Relaxed surfaces of Nb8N9 (I-4m2)

Miller indices refer to the conventional cell with roughly a = 2.9 Å, c = 42.1 Å. A slab's termination, or an adsorbate's site, needn't be the most stable one. Unless it was free, the lattice is the bulk crystal's, which may come from another functional.

A (001) slab (9 N and 8 Nb atoms), relaxed in RPBE:
17
Lattice="2.945 0 0 0 2.945 0 0 0 34.4742" pbc="T T F"
N 0 0 7.373
Nb 1.473 1.473 7.971
N 0 1.473 9.755
Nb 1.473 0 10.604
N 0 0 12.331
Nb 1.473 1.473 13.197
N 0 1.473 14.896
Nb 1.473 0 15.816
N 0 0 17.237
Nb 0 1.473 18.658
N 1.473 0 19.578
Nb 1.473 1.473 21.277
N 0 0 22.143
Nb 0 1.473 23.87
N 1.473 0 24.719
Nb 1.473 1.473 26.503
N 0 0 27.101

A (001) slab with CO added as an adsorbate (1 C, 45 N, 40 Nb and 1 O atoms), relaxed in RPBE with the first 45 atoms held:
87
Lattice="2.945 5.8901 0 -5.8901 2.945 0 0 0 34.4742" pbc="T T F"
N 0 0 6.123
N -2.945 2.945 6.123
N 0 2.945 6.123
N -2.945 5.89 6.123
N 0 5.89 6.123
Nb -1.473 1.473 6.721
Nb -4.418 4.418 6.721
Nb -1.473 4.418 6.721
Nb 1.473 4.418 6.721
Nb -1.473 7.363 6.721
N -2.945 1.473 8.505
N 0 1.473 8.505
N -2.945 4.418 8.505
N 0 4.418 8.505
N -2.945 7.363 8.505
Nb -4.418 2.945 9.354
Nb -1.473 2.945 9.354
Nb 1.473 2.945 9.354
Nb -1.473 5.89 9.354
Nb 1.473 5.89 9.354
N 0 0 11.081
N -2.945 2.945 11.081
N 0 2.945 11.081
N -2.945 5.89 11.081
N 0 5.89 11.081
Nb -1.473 1.473 11.947
Nb -4.418 4.418 11.947
Nb -1.473 4.418 11.947
Nb 1.473 4.418 11.947
Nb -1.473 7.363 11.947
N -2.945 1.473 13.646
N 0 1.473 13.646
N -2.945 4.418 13.646
N 0 4.418 13.646
N -2.945 7.363 13.646
Nb -4.418 2.945 14.566
Nb -1.473 2.945 14.566
Nb 1.473 2.945 14.566
Nb -1.473 5.89 14.566
Nb 1.473 5.89 14.566
N 0 0 15.987
N -2.945 2.945 15.987
N 0 2.945 15.987
N -2.945 5.89 15.987
N 0 5.89 15.987
Nb -2.945 1.472 17.407
Nb 0 1.472 17.407
Nb -2.945 4.417 17.406
Nb 0.001 4.418 17.406
Nb -2.945 7.363 17.407
N -4.418 2.945 18.327
N -1.473 2.945 18.327
N 1.473 2.945 18.327
N -1.471 5.89 18.327
N 1.473 5.89 18.327
Nb -1.472 1.472 20.018
Nb -4.418 4.418 20.018
Nb -1.472 4.417 20.017
Nb 1.475 4.416 20.018
Nb -1.472 7.363 20.018
N -5.889 2.945 20.888
N -2.947 2.945 20.884
N 0 2.944 20.881
N -2.943 5.891 20.882
N 0.004 5.89 20.884
Nb -2.944 1.472 22.595
Nb 0 1.47 22.602
Nb -2.946 4.417 22.588
Nb 0.003 4.418 22.587
Nb -2.944 7.364 22.602
N -1.474 2.944 23.434
N -4.417 5.89 23.432
N -1.469 5.89 23.434
N -4.431 2.949 23.488
N 1.488 5.885 23.487
Nb -1.519 1.545 25.172
Nb -1.471 4.417 25.19
Nb 1.407 4.361 25.174
Nb -4.35 4.472 25.174
Nb -1.423 7.288 25.172
N -2.944 2.937 25.812
N 0.005 2.944 25.803
N -2.946 5.889 25.803
N 0.001 5.895 25.812
N -5.889 2.945 26.211
C -5.879 2.942 27.462
O -5.867 2.938 28.632

A (001) slab with CO added as an adsorbate (1 C, 45 N, 40 Nb and 1 O atoms), relaxed in RPBE with the first 45 atoms held:
87
Lattice="2.945 5.8901 0 -5.8901 2.945 0 0 0 34.4742" pbc="T T F"
N 0 0 6.123
N -2.945 2.945 6.123
N 0 2.945 6.123
N -2.945 5.89 6.123
N 0 5.89 6.123
Nb -1.473 1.473 6.721
Nb -4.418 4.418 6.721
Nb -1.473 4.418 6.721
Nb 1.473 4.418 6.721
Nb -1.473 7.363 6.721
N -2.945 1.473 8.505
N 0 1.473 8.505
N -2.945 4.418 8.505
N 0 4.418 8.505
N -2.945 7.363 8.505
Nb -4.418 2.945 9.354
Nb -1.473 2.945 9.354
Nb 1.473 2.945 9.354
Nb -1.473 5.89 9.354
Nb 1.473 5.89 9.354
N 0 0 11.081
N -2.945 2.945 11.081
N 0 2.945 11.081
N -2.945 5.89 11.081
N 0 5.89 11.081
Nb -1.473 1.473 11.947
Nb -4.418 4.418 11.947
Nb -1.473 4.418 11.947
Nb 1.473 4.418 11.947
Nb -1.473 7.363 11.947
N -2.945 1.473 13.646
N 0 1.473 13.646
N -2.945 4.418 13.646
N 0 4.418 13.646
N -2.945 7.363 13.646
Nb -4.418 2.945 14.566
Nb -1.473 2.945 14.566
Nb 1.473 2.945 14.566
Nb -1.473 5.89 14.566
Nb 1.473 5.89 14.566
N 0 0 15.987
N -2.945 2.945 15.987
N 0 2.945 15.987
N -2.945 5.89 15.987
N 0 5.89 15.987
Nb -2.945 1.472 17.408
Nb 0 1.473 17.408
Nb -2.945 4.417 17.408
Nb 0 4.418 17.408
Nb -2.945 7.363 17.408
N -4.418 2.945 18.328
N -1.473 2.945 18.328
N 1.473 2.945 18.328
N -1.473 5.89 18.327
N 1.473 5.89 18.327
Nb -1.471 1.473 20.027
Nb -4.417 4.418 20.029
Nb -1.473 4.417 20.027
Nb 1.472 4.418 20.025
Nb -1.472 7.362 20.025
N 0 0.001 20.893
N -2.944 2.946 20.894
N -0.001 2.945 20.894
N -2.945 5.89 20.893
N 0 5.89 20.891
Nb -2.946 1.474 22.615
Nb 0.007 1.472 22.623
Nb -2.952 4.418 22.623
Nb 0.001 4.416 22.615
Nb -2.945 7.363 22.617
N -4.416 2.941 23.475
N -1.472 2.945 23.463
N 1.472 2.95 23.475
N -1.475 5.888 23.463
N 1.476 5.893 23.463
Nb -1.472 1.47 25.24
Nb -1.473 4.422 25.239
Nb 1.469 4.423 25.237
Nb -1.468 7.359 25.237
Nb -4.417 4.418 25.359
N 0 5.891 25.841
N -2.927 2.918 25.857
N -0.018 2.974 25.858
N -2.92 5.911 25.854
N 2.92 5.871 25.854
C -4.418 4.423 27.706
O -4.418 4.43 28.848

A (001) slab (45 N and 40 Nb atoms), relaxed in RPBE with the first 45 atoms held:
85
Lattice="2.945 5.8901 0 -5.8901 2.945 0 0 0 34.4742" pbc="T T F"
N 0 0 6.123
N -2.945 2.945 6.123
N 0 2.945 6.123
N -2.945 5.89 6.123
N 0 5.89 6.123
Nb -1.473 1.473 6.721
Nb -4.418 4.418 6.721
Nb -1.473 4.418 6.721
Nb 1.473 4.418 6.721
Nb -1.473 7.363 6.721
N -2.945 1.473 8.505
N 0 1.473 8.505
N -2.945 4.418 8.505
N 0 4.418 8.505
N -2.945 7.363 8.505
Nb -4.418 2.945 9.354
Nb -1.473 2.945 9.354
Nb 1.473 2.945 9.354
Nb -1.473 5.89 9.354
Nb 1.473 5.89 9.354
N 0 0 11.081
N -2.945 2.945 11.081
N 0 2.945 11.081
N -2.945 5.89 11.081
N 0 5.89 11.081
Nb -1.473 1.473 11.947
Nb -4.418 4.418 11.947
Nb -1.473 4.418 11.947
Nb 1.473 4.418 11.947
Nb -1.473 7.363 11.947
N -2.945 1.473 13.646
N 0 1.473 13.646
N -2.945 4.418 13.646
N 0 4.418 13.646
N -2.945 7.363 13.646
Nb -4.418 2.945 14.566
Nb -1.473 2.945 14.566
Nb 1.473 2.945 14.566
Nb -1.473 5.89 14.566
Nb 1.473 5.89 14.566
N 0 0 15.987
N -2.945 2.945 15.987
N 0 2.945 15.987
N -2.945 5.89 15.987
N 0 5.89 15.987
Nb -2.945 1.473 17.407
Nb 0 1.473 17.407
Nb -2.945 4.418 17.407
Nb 0 4.418 17.407
Nb -2.945 7.363 17.407
N -4.418 2.945 18.327
N -1.473 2.945 18.327
N 1.472 2.945 18.327
N -1.473 5.89 18.327
N 1.473 5.89 18.327
Nb -1.473 1.472 20.026
Nb -4.418 4.417 20.026
Nb -1.473 4.417 20.026
Nb 1.472 4.417 20.026
Nb -1.472 7.362 20.026
N 0 0 20.892
N -2.945 2.945 20.892
N 0 2.945 20.892
N -2.945 5.89 20.892
N 0 5.89 20.892
Nb -2.945 1.472 22.618
Nb 0 1.471 22.618
Nb -2.945 4.417 22.618
Nb 0 4.417 22.618
Nb -2.945 7.363 22.618
N -4.418 2.945 23.468
N -1.473 2.945 23.467
N 1.472 2.945 23.468
N -1.472 5.89 23.467
N 1.473 5.89 23.468
Nb -1.473 4.417 25.249
Nb -1.472 1.472 25.251
Nb -4.418 4.417 25.25
Nb 1.473 4.417 25.25
Nb -1.473 7.363 25.251
N 0 2.944 25.85
N -2.945 5.89 25.85
N 0 0 25.851
N -2.945 2.945 25.85
N 0 5.89 25.85
